Relaxed structures: amorphous SiO2/HfO2 with an oxide layer of 75% Tm and 25% Pa

Each slab has the added oxide between SiO2 below and HfO2 above. Learned potentials melted, quenched and relaxed it. DFT then relaxed only its middle, for up to 12 steps.

A slab (Hf24O110Pa2Si24Tm6), relaxed in r2SCAN:
166
Lattice="10.5 0 0 0 10.5 0 0 0 30" pbc="T T F"
O 8.393 4.509 5.461
O 8.244 7.063 5.451
O 7.973 9.884 5.535
O 0.347 5.81 5.672
O 7.394 2.097 5.803
O 5.726 4.216 5.936
O 3.001 4.612 5.965
Si 9.213 5.822 5.987
O 9.852 1.128 6.139
Si 7.237 3.66 6.24
Si 8.248 0.815 6.312
Si 8.273 8.459 6.292
O 0.649 3.451 6.383
Si 1.443 4.853 6.476
O 4.195 2.248 6.572
Si 4.308 3.884 6.659
O 9.821 8.393 6.729
Si 0.405 1.994 7.019
O 1.873 1.411 7.27
O 1.326 9.439 7.539
O 9.158 5.789 7.614
Si 3.43 1.327 7.66
O 7.431 8.527 7.708
O 3.8 10.243 7.764
O 7.784 0.582 7.865
O 7.485 3.846 7.852
O 1.698 5.361 8.006
Si 0.031 8.687 8.132
O 4.382 4.26 8.263
O 3.086 7.684 8.326
O 10.147 2.132 8.415
Si 2.68 9.255 8.387
Si 8.338 4.94 8.71
Si 7.905 9.722 8.746
Si 1.965 6.646 8.945
O 0.535 7.417 9.002
O 3.798 1.893 9.132
O 9.495 9.501 9.076
O 7.38 5.996 9.391
Si 4.416 3.296 9.626
O 9.418 4.308 9.716
Si 9.768 2.721 9.863
O 2.426 9.732 9.928
O 7.008 9.54 10.098
O 8.28 2.127 10.34
O 5.834 2.835 10.252
O 2.43 6.261 10.431
O 5.145 6.115 10.509
Si 6.713 5.928 10.831
O 3.671 4.064 10.882
O 0.192 2.294 11.049
Si 7.127 2.925 11.212
Si 3.735 5.668 11.156
Si 6.832 8.766 11.527
Si 1.964 9.915 11.483
O 7.155 4.55 11.565
O 7.255 7.207 11.634
O 0.391 9.931 11.698
O 5.31 8.802 12.118
O 2.595 0.775 12.201
Tm 9.528 0.912 12.22
O 2.68 8.668 12.287
O 7.923 9.489 12.488
O 7.366 2.248 12.643
O 3.84 6.392 12.641
Si 4.034 8.053 12.867
Si 2.014 1.219 13.649
O 0.452 1.698 13.667
O 9.796 7.877 13.805
Si 8.636 8.955 13.928
O 2.774 2.474 14.357
O 9.081 10.43 14.371
Tm 6.634 3.061 14.521
O 4.267 8.191 14.469
O 2.118 10.435 14.649
O 5.613 1.356 14.732
O 8.671 5.245 14.688
O 2.035 5.003 14.775
O 5.804 5.313 14.758
Tm 0.236 6.321 14.762
O 7.399 8.353 14.844
Tm 5.729 9.95 15.278
Si 2.305 3.555 15.466
Tm 10.079 1.33 15.601
Tm 3.843 6.19 15.558
O 8.22 2.332 15.756
Pa 7.376 6.201 15.801
O 1.913 7.412 15.896
Hf 2.2 9.347 16.276
O 0.98 3.117 16.359
O 3.614 3.865 16.402
O 9.702 6.671 16.582
O 5.625 7.055 16.726
O 0.43 10.185 16.682
O 4.047 10.17 16.675
O 6.483 3.829 16.908
O 6.742 0.109 17.182
Hf 7.425 2.037 17.586
O 9.539 1.615 17.908
Hf 4.819 3.762 18.052
O 3.835 5.734 18.179
O 5.366 1.884 18.441
Hf 0.3 3.221 18.393
O 9.414 4.731 18.436
Pa 0.065 6.77 18.449
O 9.441 8.605 18.44
O 1.482 8.769 18.43
Hf 5.083 10.355 18.38
O 1.597 1.476 18.464
O 3.988 8.495 18.512
O 1.384 5.009 18.622
O 7.525 6.733 18.721
Hf 0.029 10.373 18.679
Hf 5.46 7.014 18.775
O 7.738 2.987 19.347
O 6.291 8.998 19.329
O 5.864 4.971 19.38
O 3.451 3.378 19.817
Hf 7.875 4.85 19.809
Hf 2.894 5.393 19.968
Hf 8.092 8.418 19.951
Hf 2.779 8.731 20.044
O 3.789 0.093 20.102
O 8.994 10.385 20.147
Hf 2.273 1.639 20.279
O 0.605 2.913 20.447
O 9.446 6.657 20.374
O 4.23 6.929 20.471
O 1.556 7.021 20.467
O 1.139 10.345 20.513
O 6.787 7.58 21.474
O 8.461 4.518 21.794
O 9.042 8.623 21.815
O 3.35 5.029 21.983
Hf 9.776 0.059 22.058
O 3.368 1.649 22.143
O 5.981 1.647 22.092
O 8.688 1.752 22.121
O 5.879 5.094 22.102
O 3.418 8.499 22.108
O 0.596 5.122 22.326
Hf 10.427 7.118 22.309
Hf 4.858 3.376 22.479
Hf 4.964 6.909 22.509
Hf 10.026 3.32 22.586
O 0.668 1.463 22.651
Hf 4.765 0.088 22.822
O 0.69 9.066 22.856
Hf 7.539 8.33 23.18
O 5.564 8.857 23.311
Hf 7.45 5.022 23.504
O 8.843 6.755 23.517
Hf 2.144 5.125 23.628
O 8.278 10.23 23.619
Hf 7.318 1.709 23.657
Hf 2.244 1.845 23.79
Hf 2.384 8.471 23.766
O 3.491 3.446 24.019
O 6.212 3.461 23.987
O 3.569 6.737 24.028
O 6.413 6.696 24.006
O 8.687 3.379 24.139
O 1.115 6.88 24.07
O 1.013 3.455 24.191
O 2.945 10.426 24.214
O 5.702 0.766 24.397

A slab (Hf24O110Pa2Si24Tm6), relaxed in r2SCAN:
166
Lattice="10.5 0 0 0 10.5 0 0 0 29" pbc="T T F"
O 4.413 2.258 5.053
O 3.94 5.146 5.103
O 2.058 3.404 5.242
O 4.41 7.723 5.357
O 5.436 10.142 5.444
O 2.868 0.084 5.514
O 1.858 6.798 5.512
Si 3.628 3.621 5.587
O 9.622 7.086 5.561
O 7.02 7.79 5.719
Si 4.308 0.776 5.801
O 0.536 1.276 5.75
Si 3.434 6.524 5.839
O 0.703 9.109 5.931
Si 5.616 8.594 6.008
O 10.113 3.799 6.082
Si 0.883 2.815 6.171
O 7.891 5.193 6.192
Si 0.564 7.515 6.189
Si 1.424 10.497 6.25
Si 8.194 6.815 6.312
O 8.135 2.381 6.904
Si 8.693 3.921 6.856
O 3.928 3.719 7.176
O 4.317 1.161 7.393
O 3.536 6.479 7.449
O 5.439 8.671 7.625
O 1.507 2.741 7.687
O 0.491 7.145 7.785
O 1.609 0.13 7.872
O 6.822 0.281 7.921
O 8.406 7.182 7.893
Si 4.563 2.6 8.13
Si 7.302 1.797 8.187
O 6.127 2.892 8.228
O 8.848 4.271 8.416
Si 1.221 1.483 8.674
Si 9.74 7.282 8.831
Si 6.03 9.64 8.775
Si 3.329 6.969 9.006
O 3.033 8.575 9.143
O 10.362 1.909 9.331
O 3.9 2.706 9.56
O 9.875 8.69 9.561
O 4.779 10.354 9.612
O 7.93 1.66 9.704
O 4.687 6.441 9.764
Si 8.571 4.849 9.886
O 9.525 6.125 9.922
O 2.121 6.354 9.925
O 7.014 9.112 9.91
O 2.12 0.753 10.031
Si 3.277 9.932 10.021
O 7.029 5.206 10.184
Si 9.27 2.15 10.499
O 9.087 3.695 10.921
Si 5.738 5.908 10.864
Tm 8.756 9.612 10.964
Si 1.692 5.881 11.426
Tm 3.6 3.291 11.473
O 1.824 4.298 11.483
O 9.662 1.085 11.636
O 3.163 9.624 11.615
O 6.212 7.2 11.723
O 5.072 4.848 11.938
O 0.247 6.436 11.927
O 0.176 9.163 12.199
Tm 1.421 0.403 12.284
O 2.64 6.58 12.63
O 8.617 7.939 12.634
O 3.07 1.798 12.791
Si 10.292 7.731 12.797
Si 7.132 7.329 13.051
Tm 4.056 9.23 13.593
O 7.324 5.865 13.707
O 6.264 8.402 13.944
O 6.464 2.812 14.003
O 2.326 10.291 14.119
Si 2.06 6.772 14.17
O 0.535 7.467 14.217
Pa 5.567 4.708 14.297
O 3.831 3.508 14.747
O 4.939 0.427 14.816
Hf 3.189 1.501 14.755
O 1.165 2.253 14.932
O 3.094 7.814 14.888
O 2.074 5.498 15.138
O 8.816 1.996 15.342
O 5.417 6.302 15.62
O 10.435 0.06 15.721
O 8.437 8.402 15.693
Si 10.369 1.662 15.754
Pa 6.719 1.804 15.79
Hf 6.561 8.335 16.018
O 6.165 3.86 16.319
Tm 2.048 3.79 16.505
Tm 2.508 6.777 16.936
Hf 9.854 9.144 16.916
O 6.72 10.213 16.894
O 3.482 2.017 17.122
O 0.243 2.295 17.211
O 0.773 5.325 17.322
O 6.922 7.056 17.443
O 3.576 4.985 17.546
O 4.374 7.601 17.618
O 0.759 7.941 17.554
Hf 5.535 5.421 17.738
O 7.428 1.98 17.828
O 0.274 10.282 18.523
O 8.617 8.904 18.587
O 7.5 5.113 18.706
Hf 7.281 0.11 18.912
Hf 3.769 2.461 19.029
O 1.87 3.498 18.993
O 5.443 3.691 19.064
Hf 0.395 1.792 19.156
Hf 0.499 5.058 19.178
Hf 7.62 7.184 19.272
Hf 7.516 3.285 19.389
O 9.593 3.566 19.399
Hf 4.411 8.23 19.449
Hf 0.889 8.557 19.489
O 6.203 9.003 19.459
O 2.664 9.152 19.478
O 5.692 1.146 19.724
O 1.914 6.533 19.71
O 8.933 1.076 19.799
O 2.263 1.206 19.828
O 5.601 6.479 19.761
O 9.477 6.495 19.8
O 0.467 2.443 21.41
O 3.968 2.441 21.408
O 7.469 2.441 21.408
O 0.467 7.694 21.418
O 3.967 7.692 21.412
O 7.472 7.69 21.415
O 0.469 5.168 21.61
O 3.968 5.167 21.609
O 7.471 5.165 21.608
O 0.47 10.416 21.607
O 3.97 10.415 21.605
O 7.473 10.414 21.608
Hf 2.22 1.03 21.893
Hf 5.722 1.028 21.892
Hf 9.221 1.03 21.894
Hf 2.219 6.282 21.901
Hf 5.721 6.279 21.899
Hf 9.22 6.282 21.902
Hf 0.469 3.694 22.996
Hf 3.969 3.691 22.994
Hf 7.47 3.691 22.994
Hf 0.47 8.946 23
Hf 3.97 8.944 22.997
Hf 7.472 8.944 22.998
O 2.222 2.399 23.364
O 5.72 2.399 23.362
O 9.217 2.398 23.367
O 2.218 4.84 23.424
O 5.72 4.84 23.422
O 9.22 4.839 23.424
O 9.218 7.649 23.376
O 2.225 7.65 23.372
O 5.717 7.651 23.367
O 2.219 10.092 23.42
O 5.721 10.092 23.419
O 9.222 10.091 23.423

A slab (Hf24O110Pa2Si24Tm6), relaxed in r2SCAN:
166
Lattice="10.5 0 0 0 10.5 0 0 0 30" pbc="T T F"
O 0.461 9.756 5.493
O 0.655 1.933 5.598
O 9.621 7.134 5.688
O 3.019 0.403 5.925
O 9.746 4.379 5.992
Si 1.363 0.512 6.102
Si 9.87 8.713 6.186
O 8.379 9.39 6.176
Si 10.28 2.947 6.583
Si 9.252 5.818 6.636
O 5.738 10.232 6.605
O 7.651 5.815 7.041
O 3.642 8.702 7.043
Si 4.124 10.233 6.983
O 8.962 2.128 7.121
O 4.944 6.432 7.119
Si 7.14 9.61 7.233
O 2.16 6.698 7.582
O 0.056 8.493 7.639
O 1.25 0.537 7.718
Si 6.43 6.566 7.833
Si 3.674 7.267 7.754
O 0.745 3.134 7.898
O 6.796 8.162 7.897
O 10.139 5.967 7.992
Si 0.728 7.141 8.234
O 7.773 0.113 8.347
O 4.055 0.388 8.476
Si 8.644 1.46 8.573
Si 0.999 1.764 8.755
O 3.961 7.389 9.349
O 10.053 1.299 9.372
O 6.143 5.999 9.355
O 7.866 2.415 9.632
O 0.911 7.192 9.832
Si 3.512 0.897 9.928
O 2.073 1.638 9.89
O 4.298 2.184 10.602
Si 3.907 8.405 10.613
O 3.299 9.933 10.642
O 2.358 4.338 10.821
Si 6.304 5.39 10.851
O 5.459 8.712 10.95
O 4.833 4.843 11.109
Si 8.144 2.797 11.185
Si 3.741 3.652 11.245
O 7.24 4.141 11.298
Tm 1.458 6.125 11.483
O 9.586 3.353 11.749
O 3.2 7.486 11.738
O 6.837 6.649 11.777
O 7.955 1.452 12.134
Si 6.462 8.202 12.076
O 7.57 9.355 12.199
O 3.755 3.449 12.852
Si 8.261 0.095 12.995
O 1.025 7.764 13.182
O 9.862 10.044 13.162
Si 9.898 3.571 13.335
O 0.533 4.761 13.432
O 5.593 8.17 13.501
O 2.724 1.115 13.557
O 8.97 7.531 13.589
Si 10.207 8.501 13.735
Tm 3.144 7.809 13.855
Si 3.341 2.477 14.045
O 10.14 2.208 14.177
O 8.613 4.187 14.213
O 7.67 0.244 14.505
O 3.117 5.757 14.612
Tm 1.109 0.612 14.765
O 6.188 5.944 14.806
O 2.481 9.402 14.929
O 4.666 2.631 15.024
Tm 8.427 6.163 15.005
Si 5.872 7.532 14.994
O 2.278 3.162 15.092
Hf 1.417 4.936 15.347
O 10.399 9.012 15.379
O 4.502 7.815 15.725
O 7.215 8.108 15.707
Pa 4.752 4.517 15.892
O 0.087 6.534 15.882
O 6.687 3.388 16.235
Pa 8.667 3.059 16.258
O 10.492 3.781 16.379
Hf 7.42 10.021 16.361
Si 0.214 7.97 16.649
O 2.016 0.715 16.722
Tm 3.466 9.4 16.734
O 5.54 10.486 16.773
O 8.999 0.832 16.873
O 8.431 5.274 17.029
O 2.577 5.173 17.114
O 1.681 8.062 17.386
O 5.373 5.614 17.464
O 9.495 8.205 17.758
Hf 1.985 1.204 18.549
O 3.744 2.459 18.495
O 7.433 10.177 18.516
O 0.192 2.297 18.623
O 7.523 2.283 18.608
O 6.887 7.46 18.603
O 4.146 7.608 18.57
Tm 5.543 1.006 18.713
Hf 2.336 6.319 18.67
Hf 8.673 6.262 18.686
O 3.449 10.29 18.909
Hf 9.175 0.796 18.982
Si 5.521 6.385 19.01
O 0.301 6.57 19.062
O 0.601 10.261 19.13
O 6.746 5.267 19.558
O 4.192 5.428 19.627
O 9.161 4.587 19.807
O 1.88 4.664 19.906
Hf 0.116 8.465 19.976
Hf 3.669 3.562 20.142
Hf 7.249 8.843 20.111
Hf 0.286 3.518 20.186
Hf 7.401 3.502 20.156
Hf 3.96 8.816 20.187
O 5.597 10.034 20.344
O 9.021 9.841 20.398
O 5.529 2.55 20.536
O 2.091 7.835 20.492
O 2.047 2.196 20.616
O 5.523 7.411 20.617
O 8.862 7.387 20.572
O 9.065 2.149 20.672
O 0.274 3.393 22.272
O 3.772 3.394 22.27
O 7.273 3.395 22.27
O 0.277 8.646 22.266
O 3.775 8.644 22.268
O 7.277 8.646 22.267
O 0.274 0.866 22.466
O 3.774 0.867 22.463
O 7.276 0.869 22.464
O 0.271 6.117 22.466
O 3.775 6.118 22.465
O 7.272 6.117 22.465
Hf 2.023 1.981 22.754
Hf 5.525 1.982 22.752
Hf 9.026 1.983 22.755
Hf 2.023 7.231 22.75
Hf 5.524 7.233 22.751
Hf 9.022 7.231 22.752
Hf 0.273 4.645 23.856
Hf 3.773 4.645 23.855
Hf 7.271 4.645 23.854
Hf 0.274 9.893 23.853
Hf 3.774 9.895 23.852
Hf 7.275 9.896 23.852
O 2.024 3.349 24.227
O 5.523 3.349 24.224
O 9.025 3.35 24.227
O 2.023 8.6 24.221
O 5.526 8.601 24.222
O 9.024 8.6 24.223
O 2.025 0.541 24.28
O 5.523 0.541 24.276
O 9.023 0.542 24.281
O 2.023 5.791 24.277
O 5.523 5.791 24.279
O 9.02 5.791 24.28

A slab (Hf24O110Pa2Si24Tm6), relaxed in r2SCAN:
166
Lattice="10.5 0 0 0 10.5 0 0 0 30" pbc="T T F"
O 3.448 8.718 5.454
O 0.634 7.739 5.609
O 6.03 9.548 5.583
O 8.596 8.468 5.942
O 4.009 0.845 6.05
O 7.993 0.663 6.215
Si 2.166 7.961 6.18
Si 4.506 9.771 6.165
O 9.42 3.087 6.334
O 9.349 5.873 6.425
O 2.666 6.396 6.406
Si 7.485 9.611 6.356
O 3.148 3.468 6.517
Si 9.773 7.464 6.498
O 10.472 0.589 6.6
Si 9.185 1.55 6.893
Si 3.411 1.947 7.113
Si 9.834 4.478 7.139
Si 2.521 4.906 7.114
O 0.948 4.583 7.288
O 1.863 9.152 7.294
Si 1.078 0.036 7.655
O 2.069 1.305 7.771
O 4.611 9.432 7.763
O 7.209 9.273 7.919
O 10.144 7.732 8.075
O 4.399 2.02 8.41
O 8.902 1.745 8.493
O 3.348 5.159 8.471
O 9.188 4.302 8.627
Si 5.838 8.989 8.717
O 6.772 3.224 8.893
O 0.243 10.16 8.995
O 5.655 7.423 9.106
Si 8.35 3.082 9.271
Si 10.364 8.627 9.409
Si 5.428 2.58 9.539
Si 3.444 4.724 10.038
O 5.795 9.759 10.097
O 8.918 8.56 10.203
O 0.987 7.924 10.271
O 4.549 3.608 10.369
O 2.006 4.402 10.6
O 6.058 1.637 10.719
Si 5.099 7.226 10.681
O 4.101 5.998 10.786
O 8.589 3.214 10.883
Tm 0.896 6.072 11.156
Si 6.032 0.18 11.376
O 4.102 8.327 11.421
O 9.292 5.743 11.616
O 6.455 7.177 11.565
Si 8.893 4.248 12.113
Pa 8.287 8.091 12.109
O 2.119 9.913 12.252
O 7.213 10.082 12.27
O 4.713 0.138 12.404
Si 3.622 9.408 12.471
O 9.971 9.257 12.664
O 10.182 3.618 12.97
O 1.407 6.49 13.044
O 7.608 4.406 13.109
Si 0.793 9.97 13.2
O 0.538 1.037 13.531
O 7.894 6.975 13.927
Si 0.116 2.487 14.107
Si 7.109 5.561 14.148
O 3.765 8.998 14.108
O 5.543 5.712 14.37
O 1.201 9.079 14.52
Tm 1.419 5.368 14.65
O 3.668 1.689 14.688
Pa 5.269 0.64 14.977
O 9.324 2.302 15.048
O 1.321 3.169 14.973
Si 2.558 8.405 15.084
O 2.87 6.843 15.405
O 6.752 9.925 15.497
O 6.403 2.334 15.572
O 7.637 5.052 15.677
O 10.238 5.83 15.714
Tm 4.733 6.066 16.224
Hf 8.082 2.657 16.446
Tm 2.724 2.277 16.53
Si 8.905 5.669 16.535
O 2.506 9.028 16.597
O 4.352 0.792 17.015
O 3.923 4.204 16.974
O 10.204 8.939 17.024
O 1.129 0.785 17.123
Tm 7.513 9.003 17.199
Si 1.144 9.688 17.184
O 5.61 7.759 17.261
O 8.578 7 17.405
O 9.018 4.314 17.529
O 8.39 1.13 17.597
O 3.18 2.413 18.762
O 6.029 5.61 18.837
O 0.817 5.994 18.827
O 3.562 6.208 18.828
O 6.224 9.791 18.84
O 5.825 2.545 18.916
Hf 4.436 4.202 18.939
Hf 10.128 7.713 18.861
O 1.085 9.381 18.865
Tm 9.971 0.699 18.974
Hf 4.571 0.777 19.012
O 0.396 2.684 19.079
Hf 4.822 7.772 19.118
O 3.695 9.421 19.07
O 8.764 9.133 19.32
Hf 10.001 4.489 19.376
O 8.96 6.349 19.906
O 8.299 3.964 20.3
O 8.362 0.969 20.451
Hf 1.926 2.462 20.454
Hf 7.006 2.469 20.538
O 3.1 4.261 20.49
Hf 7.14 5.769 20.453
Hf 2.156 6.114 20.458
Hf 7.282 9.749 20.522
O 3.2 0.813 20.64
Hf 2.24 9.486 20.572
O 6.239 7.734 20.717
O 0.698 7.782 20.839
O 0.697 0.7 20.921
O 3.328 7.727 20.863
O 5.833 0.729 20.958
O 5.827 4.201 21.017
O 0.657 4.35 21.021
O 1.807 2.506 22.616
O 7.057 2.495 22.617
O 1.81 5.994 22.611
O 7.059 5.998 22.614
O 1.809 9.497 22.615
O 7.06 9.492 22.616
O 4.532 2.495 22.81
O 9.78 2.5 22.808
O 4.534 5.995 22.807
O 9.783 5.997 22.804
O 4.533 9.494 22.807
O 9.785 9.5 22.81
Hf 5.648 0.744 23.101
Hf 0.398 0.751 23.1
Hf 0.4 4.249 23.098
Hf 5.649 4.246 23.1
Hf 0.4 7.746 23.095
Hf 5.652 7.744 23.1
Hf 3.063 2.497 24.199
Hf 8.314 2.497 24.2
Hf 3.064 5.994 24.196
Hf 8.317 5.995 24.197
Hf 3.065 9.493 24.198
Hf 8.315 9.495 24.199
O 4.211 0.743 24.623
O 7.02 0.746 24.57
O 9.461 0.748 24.625
O 1.771 0.752 24.569
O 4.214 4.245 24.624
O 7.023 4.249 24.57
O 9.464 4.247 24.623
O 1.772 4.252 24.573
O 1.773 7.746 24.567
O 4.213 7.744 24.624
O 7.024 7.747 24.574
O 9.465 7.745 24.62

A slab (Hf24O110Pa2Si24Tm6), relaxed in r2SCAN:
166
Lattice="10.5 0 0 0 10.5 0 0 0 29" pbc="T T F"
O 6.463 9.793 5.106
O 0.962 0.732 5.16
O 8.982 10.395 5.167
O 8.366 7.775 5.344
O 3.79 0.089 5.388
O 9.45 2.54 5.408
O 7.145 3.904 5.487
O 9.337 5.275 5.717
Si 7.912 9.303 5.685
Si 9.97 1.032 5.767
O 4.889 5.607 5.79
O 4.597 8.189 5.834
Si 5.062 9.721 5.944
Si 2.286 0.317 6.024
O 4.737 3.018 6.03
Si 8.681 3.822 6.055
Si 5.747 4.28 6.222
Si 9.066 6.73 6.399
Si 4.341 6.861 6.695
O 0.046 7.358 6.729
O 1.889 9.407 6.735
O 2.49 1.681 6.897
O 2.732 6.909 7.04
Si 3.699 2.698 7.22
Si 1.471 7.931 7.293
O 7.829 9.237 7.319
O 9.979 0.842 7.383
O 5.452 10.163 7.483
O 8.748 3.639 7.675
O 8.011 6.479 7.658
O 3.157 4.156 7.76
O 6.177 4.528 7.772
O 5.326 6.929 8.005
O 4.516 2.015 8.439
O 0.675 4.201 8.399
Si 6.609 5.971 8.379
Si 6.807 9.943 8.373
O 7.657 0.799 8.796
Si 9.288 0.805 8.839
O 1.453 8.312 8.836
Si 9.712 3.732 8.989
Si 2.139 4.406 9.016
O 9.825 9.94 9.537
O 9.882 2.154 9.601
O 6.717 8.977 9.627
O 2.15 5.773 9.894
Si 4.114 2.361 9.999
O 2.592 3.17 10.038
O 6.515 5.665 9.964
Si 0.596 9.048 9.987
O 9.284 4.7 10.156
O 5.309 3.31 10.514
O 0.112 7.594 10.65
O 1.603 10.023 10.773
O 3.684 1.175 10.971
Si 5.896 4.698 11.116
Si 1.466 6.686 11.073
Si 6.849 8.769 11.26
Tm 1.4 1.582 11.525
O 7.477 7.371 11.671
O 5.361 8.992 11.75
Tm 8.959 5.99 11.813
O 2.421 7.712 11.85
O 7.912 9.9 11.822
O 4.614 5.317 11.936
Tm 3.52 9.712 11.995
O 7.121 4.379 12.15
O 0.729 5.757 12.193
O 10.259 0.459 12.467
Si 9.151 9.804 12.849
O 9.853 8.326 13.116
O 0.991 2.907 13.173
O 2.417 0.802 13.473
Si 4.261 4.986 13.499
O 9.238 4.798 13.741
O 5.034 0.307 13.821
O 4.296 3.376 13.781
Hf 0.847 4.659 13.934
O 2.813 5.542 13.999
Tm 1.581 7.884 13.964
O 3.552 8.726 14.072
Pa 7.497 3.55 14.23
O 5.665 5.554 14.234
O 6.151 8.302 14.385
O 8.754 10.213 14.392
Tm 0.241 0.985 14.536
O 8.874 2.266 14.56
Si 4.947 9.348 14.58
Pa 3.704 1.601 14.972
Si 6.39 6.828 15.007
O 0.273 6.615 15.123
O 7.996 6.742 15.055
O 0.794 9.467 15.165
Tm 9.425 8.498 15.392
O 0.364 4.111 15.828
O 1.736 1.893 16.043
O 5.255 2.449 16.145
O 7.755 4.35 16.075
O 4.836 9.875 16.113
Hf 9.384 5.582 16.253
O 5.704 6.739 16.436
Hf 0.424 2.824 17.417
O 9.166 7.389 17.4
O 9.6 1.39 17.622
O 3.913 0.999 17.95
O 9.771 4.474 17.968
O 4.479 4.52 18.109
O 3.915 7.994 18.061
Hf 5.138 9.729 18.102
Hf 5.378 2.552 18.177
Hf 5.392 6.465 18.311
O 6.543 0.687 18.431
O 6.5 8.335 18.67
O 1.813 2.828 18.901
O 7.153 3.034 18.971
O 7.158 5.923 19.029
O 1.831 6.131 19.119
Hf 8.405 1.121 19.22
Hf 8.407 7.802 19.223
O 1.671 9.725 19.302
Hf 2.713 0.894 19.526
Hf 2.97 4.548 19.484
Hf 8.496 4.479 19.502
Hf 2.603 7.939 19.523
O 9.023 9.722 19.717
O 4.203 2.674 19.95
O 9.516 2.691 19.996
O 4.201 6.261 20.022
O 9.481 6.27 20.021
O 4.169 9.834 19.953
O 2.997 0.985 21.591
O 8.25 0.991 21.577
O 2.998 4.474 21.598
O 8.251 4.487 21.578
O 3 7.973 21.591
O 8.253 7.984 21.575
O 0.275 0.987 21.787
O 5.521 0.987 21.775
O 0.276 4.485 21.79
O 5.523 4.485 21.781
O 0.279 7.987 21.782
O 5.524 7.983 21.771
Hf 4.403 2.735 22.077
Hf 9.66 2.737 22.069
Hf 4.406 6.233 22.076
Hf 9.661 6.237 22.065
Hf 4.407 9.733 22.068
Hf 9.662 9.736 22.066
Hf 1.743 0.983 23.178
Hf 6.991 0.987 23.16
Hf 1.741 4.482 23.182
Hf 6.995 4.487 23.162
Hf 1.743 7.982 23.176
Hf 6.994 7.986 23.157
O 8.282 2.74 23.534
O 8.283 6.24 23.529
O 3.034 9.728 23.539
O 8.282 9.737 23.527
O 0.591 2.734 23.606
O 3.034 2.727 23.555
O 5.842 2.736 23.596
O 0.59 6.237 23.602
O 3.033 6.231 23.55
O 5.843 6.24 23.596
O 0.592 9.734 23.604
O 5.843 9.736 23.59
